Relaxed surfaces of Pd5Mn2I (P-4m2)

Miller indices refer to the conventional cell with roughly a = 4.0 Å, c = 18.9 Å. A slab's termination, or an adsorbate's site, needn't be the most stable one. Unless it was free, the lattice is the bulk crystal's, which may come from another functional.

A (001) slab (2 I, 4 Mn and 10 Pd atoms, net moment 0.2 μB), relaxed in r2SCAN:
16
Lattice="3.9524 0 0 0 3.9524 0 0 0 29.84" pbc="T T F"
I 1.976 0 7.14
Pd 0 0 9.127
Mn 1.976 1.976 9.249
Pd 1.976 0 11.063
Pd 0 1.976 11.106
Mn 0 0 13.016
Pd 1.976 1.976 13.006
Pd 1.976 0 14.925
Pd 0 1.976 14.915
Mn 0 0 16.825
Pd 1.976 1.976 16.834
Pd 1.976 0 18.734
Pd 0 1.976 18.777
Mn 1.976 1.976 20.591
Pd 0 0 20.713
I 0 1.976 22.7
